Relaxed structures: Fm-3m Pt(100) on Fd-3m YPt2(111)

10 cells of Pt(100) on 3 of YPt2(111), with [01-1] along [10-1]; the film is strained by +0.8% and −3.0% in the plane and +1.7% along its normal. The learned potential PET-MAD placed the film on the substrate, for up to three pairs of terminations. DFT then relaxed up to 6 Å on each side of the interface, with the rest of the substrate held and the rest of the film rigid, and the same atoms of each slab alone.

The interface (Pt96Y18), relaxed in r2SCAN+rVV10:
114
Lattice="5.3971 0 0 -2.6986 14.0221 0 0 0 38.4" pbc="T T F"
Pt 2.698 0.035 7.67
Pt 1.375 2.329 7.665
Pt 4.025 2.327 7.663
Pt 0 4.708 7.67
Pt -1.323 7.003 7.665
Pt 1.327 7.001 7.663
Pt 2.698 9.383 7.67
Pt -1.372 11.675 7.663
Pt 1.375 11.677 7.665
Y 0.002 0.003 8.775
Y 2.701 4.676 8.775
Y 0.002 9.351 8.775
Pt -0.001 3.114 9.79
Pt 2.697 7.788 9.79
Pt -0.001 12.462 9.79
Y 2.7 1.558 10.243
Y 0.001 6.232 10.243
Y 2.7 10.906 10.243
Pt 0 1.558 11.943
Pt 1.349 3.895 11.943
Pt 4.048 3.895 11.943
Pt 2.699 6.232 11.943
Pt -1.349 8.569 11.943
Pt 1.349 8.569 11.943
Pt 0 10.906 11.943
Pt -1.349 13.243 11.943
Pt 1.349 13.243 11.943
Y 2.699 1.558 13.596
Y 0 6.232 13.596
Y 2.699 10.906 13.596
Pt 2.701 4.665 14.091
Pt 0.003 9.376 14.141
Pt 2.702 13.996 14.11
Y 2.699 7.8 14.649
Y 0 12.486 14.714
Y 0 3.123 14.79
Pt 1.333 5.485 16.225
Pt 4.065 5.485 16.226
Pt 1.371 0.807 16.265
Pt 4.034 0.814 16.264
Pt 2.697 3.112 16.283
Pt 0 7.778 16.288
Pt 2.696 12.454 16.308
Pt 1.369 10.149 16.352
Pt -1.358 10.157 16.352
Y 2.705 7.955 17.941
Y 0.005 12.378 18.087
Y 0.004 3.144 18.339
Pt 2.702 1.575 18.512
Pt 0.002 6.104 18.55
Y 2.702 4.946 18.686
Pt 2.703 10.998 18.715
Y 0.004 0.049 18.76
Y 0.007 9.13 18.832
Pt -1.369 7.188 20.593
Pt 1.384 7.187 20.587
Pt -1.314 12.683 20.693
Pt 1.331 12.68 20.698
Pt 1.351 1.571 20.758
Pt 4.058 1.575 20.757
Pt 1.316 4.303 20.847
Pt 4.098 4.304 20.842
Pt -1.37 9.978 20.935
Pt 1.39 9.973 20.935
Pt 2.706 0.094 22.744
Pt 0.007 0.125 22.76
Pt 2.706 2.933 22.843
Pt 2.707 5.749 22.788
Pt 0.009 5.768 22.783
Pt 0.007 8.502 22.796
Pt 2.705 8.463 22.799
Pt 0.007 2.882 22.87
Pt 0.007 11.357 22.896
Pt 2.706 11.409 22.911
Pt 1.363 1.51 24.811
Pt 4.051 1.509 24.811
Pt 1.353 4.333 24.821
Pt 4.056 4.333 24.822
Pt -1.341 7.119 24.804
Pt 1.356 7.119 24.805
Pt -1.345 9.913 24.829
Pt 1.359 9.912 24.829
Pt -1.34 12.765 24.833
Pt 1.352 12.764 24.832
Pt 0.006 0.118 26.802
Pt 2.705 0.118 26.802
Pt 0.006 2.922 26.802
Pt 2.704 2.922 26.802
Pt 0.006 5.727 26.802
Pt 2.704 5.727 26.802
Pt 0.006 8.531 26.802
Pt 2.704 8.531 26.802
Pt 0.006 11.335 26.802
Pt 2.705 11.335 26.802
Pt 1.355 1.52 28.795
Pt 4.054 1.52 28.795
Pt 1.355 4.324 28.795
Pt 4.054 4.324 28.795
Pt -1.343 7.129 28.795
Pt 1.355 7.129 28.795
Pt -1.343 9.933 28.795
Pt 1.355 9.933 28.795
Pt -1.343 12.738 28.795
Pt 1.355 12.738 28.795
Pt 0.007 0.12 30.739
Pt 2.705 0.12 30.739
Pt 0.007 2.924 30.739
Pt 2.705 2.924 30.739
Pt 0.007 5.729 30.739
Pt 2.705 5.729 30.739
Pt 0.007 8.533 30.739
Pt 2.705 8.533 30.739
Pt 0.007 11.337 30.739
Pt 2.705 11.337 30.739

The strained slab of Fm-3m Pt(100) alone (Pt60), relaxed in r2SCAN+rVV10:
60
Lattice="5.3971 0 0 -2.6986 14.0221 0 0 0 23.04" pbc="T T F"
Pt 1.36 1.517 6.595
Pt 4.058 1.517 6.595
Pt 1.36 4.321 6.595
Pt 4.058 4.321 6.595
Pt -1.339 7.126 6.595
Pt 1.36 7.126 6.595
Pt -1.338 9.93 6.595
Pt 1.36 9.93 6.595
Pt -1.339 12.735 6.594
Pt 1.36 12.735 6.594
Pt 0.011 0.114 8.539
Pt 2.709 0.114 8.539
Pt 0.011 2.918 8.539
Pt 2.709 2.918 8.539
Pt 0.011 5.723 8.539
Pt 2.709 5.723 8.539
Pt 0.011 8.527 8.54
Pt 2.71 8.527 8.54
Pt 0.011 11.332 8.539
Pt 2.71 11.332 8.539
Pt 1.361 1.514 10.52
Pt 4.059 1.514 10.52
Pt 1.36 4.318 10.52
Pt 4.059 4.318 10.52
Pt -1.338 7.123 10.52
Pt 1.361 7.123 10.52
Pt -1.338 9.928 10.52
Pt 1.361 9.928 10.52
Pt -1.338 12.732 10.52
Pt 1.361 12.732 10.52
Pt 0.011 0.11 12.513
Pt 2.71 0.11 12.513
Pt 0.011 2.914 12.513
Pt 2.71 2.914 12.513
Pt 0.011 5.719 12.513
Pt 2.71 5.719 12.513
Pt 0.011 8.523 12.513
Pt 2.71 8.523 12.513
Pt 0.011 11.328 12.513
Pt 2.71 11.328 12.513
Pt 1.36 1.512 14.506
Pt 4.059 1.512 14.506
Pt 1.36 4.317 14.506
Pt 4.059 4.317 14.506
Pt -1.338 7.121 14.506
Pt 1.36 7.121 14.506
Pt -1.338 9.925 14.506
Pt 1.36 9.925 14.506
Pt -1.338 12.73 14.506
Pt 1.36 12.73 14.506
Pt 0.012 0.112 16.45
Pt 2.711 0.112 16.45
Pt 0.012 2.917 16.45
Pt 2.711 2.917 16.45
Pt 0.012 5.721 16.45
Pt 2.711 5.721 16.45
Pt 0.012 8.525 16.45
Pt 2.711 8.525 16.45
Pt 0.012 11.33 16.45
Pt 2.711 11.33 16.45

The interface (Pt96Y18), relaxed in r2SCAN+rVV10:
114
Lattice="5.3971 0 0 -2.6986 14.0221 0 0 0 38.4" pbc="T T F"
Pt 0.01 3.133 7.17
Pt 2.709 7.807 7.17
Pt 0.01 12.481 7.17
Y 2.689 1.531 7.731
Y -0.01 6.205 7.731
Y 2.689 10.879 7.731
Pt -0.207 1.568 9.41
Pt 1.435 3.705 9.421
Pt 4.157 4.058 9.415
Pt 2.491 6.242 9.41
Pt -1.263 8.379 9.421
Pt 1.458 8.732 9.415
Pt -0.207 10.916 9.41
Pt 1.435 13.053 9.421
Pt -1.24 13.406 9.415
Y 2.7 1.555 11.059
Y 0.002 6.229 11.059
Y 2.7 10.903 11.059
Pt 5.395 -0.001 11.572
Pt 2.696 4.673 11.572
Pt -0.003 9.347 11.572
Y 0.001 3.113 12.117
Y 2.7 7.787 12.117
Y 0.001 12.461 12.117
Pt 1.349 0.779 13.753
Pt 4.048 0.779 13.753
Pt 2.699 3.116 13.753
Pt 1.349 5.453 13.753
Pt 4.048 5.453 13.753
Pt 0 7.79 13.753
Pt -1.349 10.127 13.753
Pt 1.349 10.127 13.753
Pt 2.699 12.464 13.753
Y -0.019 3.018 15.393
Y 2.711 7.725 15.368
Y -0.006 12.366 15.408
Pt 2.714 1.506 15.909
Pt 2.683 10.927 15.885
Pt 0.071 6.215 16.021
Y 2.63 4.563 16.683
Y 2.667 13.92 16.775
Y 0.011 9.211 16.852
Pt 2.764 9.111 17.829
Pt 1.351 2.233 18.04
Pt -1.348 11.531 18.029
Pt -0.087 13.873 18.038
Pt 4.076 2.199 18.063
Pt 0 4.526 18.116
Pt 3.798 6.705 18.145
Pt 1.323 11.555 18.069
Pt 1.087 7.033 18.487
Pt 1.114 9.421 19.844
Y 2.31 5.087 20.247
Pt 0.053 2.729 20.332
Pt 2.732 2.447 20.387
Pt 2.714 11.584 20.407
Pt -0.062 11.698 20.383
Y 4.153 0.079 20.489
Pt -0.446 5.61 20.587
Pt 1.397 0.088 20.724
Y -1.446 8.454 20.703
Pt 1.324 7.42 21.442
Pt 4.034 3.659 22.479
Pt 1.321 10.517 22.491
Pt 1.338 3.628 22.601
Pt -1.358 10.588 22.612
Pt -0.003 1.377 22.849
Pt 2.707 1.381 22.947
Pt 0.024 12.83 22.921
Pt 2.685 12.82 22.915
Pt -0.017 5.823 23.265
Pt 2.694 5.813 23.269
Pt -0.039 8.491 23.54
Pt 2.701 8.484 23.48
Pt 4.056 1.518 25.23
Pt 1.333 4.216 25.248
Pt 4.033 4.215 25.175
Pt 1.349 12.828 25.23
Pt 1.341 1.501 25.271
Pt -1.374 10.053 25.304
Pt 1.334 10.128 25.26
Pt -1.35 12.806 25.274
Pt 1.333 7.062 25.372
Pt 4.027 7.06 25.379
Pt -0.014 0.114 27.287
Pt 2.685 0.114 27.287
Pt -0.014 2.918 27.287
Pt 2.685 2.918 27.287
Pt -0.014 5.722 27.287
Pt 2.685 5.722 27.287
Pt -0.014 8.527 27.287
Pt 2.685 8.527 27.287
Pt -0.014 11.331 27.287
Pt 2.685 11.331 27.287
Pt 1.335 1.516 29.279
Pt 4.034 1.516 29.279
Pt 1.335 4.32 29.279
Pt 4.034 4.32 29.279
Pt -1.363 7.125 29.279
Pt 1.335 7.125 29.279
Pt -1.363 9.929 29.279
Pt 1.335 9.929 29.279
Pt -1.363 12.733 29.279
Pt 1.335 12.733 29.279
Pt -0.013 0.116 31.224
Pt 2.686 0.116 31.224
Pt -0.013 2.92 31.224
Pt 2.686 2.92 31.224
Pt -0.013 5.724 31.224
Pt 2.686 5.724 31.224
Pt -0.013 8.529 31.224
Pt 2.686 8.529 31.224
Pt -0.013 11.333 31.224
Pt 2.686 11.333 31.224

The interface (Pt96Y18), relaxed in r2SCAN+rVV10:
114
Lattice="5.3971 0 0 -2.6986 14.0221 0 0 0 38.4" pbc="T T F"
Y 0.006 0 7.448
Y 2.705 4.674 7.448
Y 0.006 9.348 7.448
Pt -0.008 3.107 7.799
Pt 2.691 7.782 7.799
Pt -0.008 12.456 7.799
Y 2.701 1.556 8.585
Y 0.002 6.23 8.585
Y 2.701 10.904 8.585
Pt 0.004 1.564 10.085
Pt 1.34 3.899 10.08
Pt 4.046 3.888 10.079
Pt 2.703 6.238 10.085
Pt -1.358 8.573 10.08
Pt 1.347 8.562 10.079
Pt 0.004 10.912 10.085
Pt -1.351 13.236 10.079
Pt 1.34 13.247 10.08
Y 2.7 1.56 11.815
Y 0.002 6.234 11.815
Y 2.7 10.908 11.815
Pt 0 0 12.279
Pt 2.699 4.674 12.279
Pt 0 9.348 12.279
Y 0 3.116 12.83
Y 2.699 7.79 12.83
Y 0 12.464 12.83
Pt 1.353 0.745 14.439
Pt 4.048 0.747 14.441
Pt 2.699 3.109 14.408
Pt 0.001 7.775 14.424
Pt 1.356 5.444 14.502
Pt 4.048 5.441 14.496
Pt -1.349 10.105 14.478
Pt 1.359 10.099 14.476
Pt 2.698 12.449 14.499
Y 0.002 3.034 16.06
Y 2.699 7.81 16.234
Y 0.005 12.232 16.211
Pt 2.7 1.573 16.539
Pt -0.003 6.32 16.654
Pt 2.703 10.886 16.717
Y 2.7 4.554 17.526
Y 2.703 13.935 17.538
Y -0.003 9.22 18.215
Pt 0.002 4.483 18.566
Pt 0.004 13.954 18.584
Pt 1.337 2.212 18.705
Pt 4.067 2.212 18.704
Pt 2.696 9.204 18.816
Pt 1.382 6.766 18.918
Pt 4.017 6.765 18.921
Pt -1.357 11.701 18.96
Pt 1.361 11.696 18.956
Pt 2.707 4.979 20.825
Pt 2.701 13.407 20.892
Pt 0.003 2.148 20.995
Pt 2.702 2.241 21.015
Pt 0.008 10.499 21.047
Pt 0.008 5.002 21.121
Pt 0.002 7.824 21.06
Pt 2.7 7.76 21.085
Pt 2.707 10.596 21.13
Pt 0.003 13.262 21.077
Pt 1.347 0.748 22.974
Pt 4.058 0.749 22.975
Pt 1.363 3.57 23.01
Pt 4.043 3.568 23.012
Pt 1.365 6.353 23.067
Pt 4.039 6.352 23.065
Pt -1.342 9.167 23.071
Pt 1.353 9.166 23.072
Pt -1.353 11.989 23.086
Pt 1.359 11.988 23.084
Pt 0.002 2.149 25.006
Pt 2.701 2.154 24.987
Pt 0.003 4.939 25.022
Pt 2.702 4.94 25.044
Pt 0.003 7.759 25.048
Pt 2.702 7.755 25.038
Pt 2.701 10.577 25.042
Pt 0.003 13.403 25.023
Pt 2.701 13.407 25.039
Pt 0.003 10.578 25.057
Pt 1.35 0.755 27.017
Pt 4.049 0.755 27.017
Pt 1.35 3.56 27.017
Pt 4.049 3.56 27.017
Pt 1.35 6.364 27.017
Pt 4.049 6.364 27.017
Pt -1.348 9.168 27.017
Pt 1.35 9.168 27.017
Pt -1.348 11.973 27.017
Pt 1.35 11.973 27.017
Pt 0.001 2.158 29.01
Pt 2.699 2.158 29.01
Pt 0.001 4.962 29.01
Pt 2.699 4.962 29.01
Pt 0.001 7.766 29.01
Pt 2.699 7.766 29.01
Pt 0.001 10.571 29.01
Pt 2.699 10.571 29.01
Pt 0.001 13.375 29.01
Pt 2.699 13.375 29.01
Pt 1.351 0.757 30.954
Pt 4.05 0.757 30.954
Pt 1.351 3.562 30.954
Pt 4.05 3.562 30.954
Pt 1.351 6.366 30.954
Pt 4.05 6.366 30.954
Pt -1.347 9.171 30.954
Pt 1.351 9.171 30.954
Pt -1.347 11.975 30.954
Pt 1.351 11.975 30.954
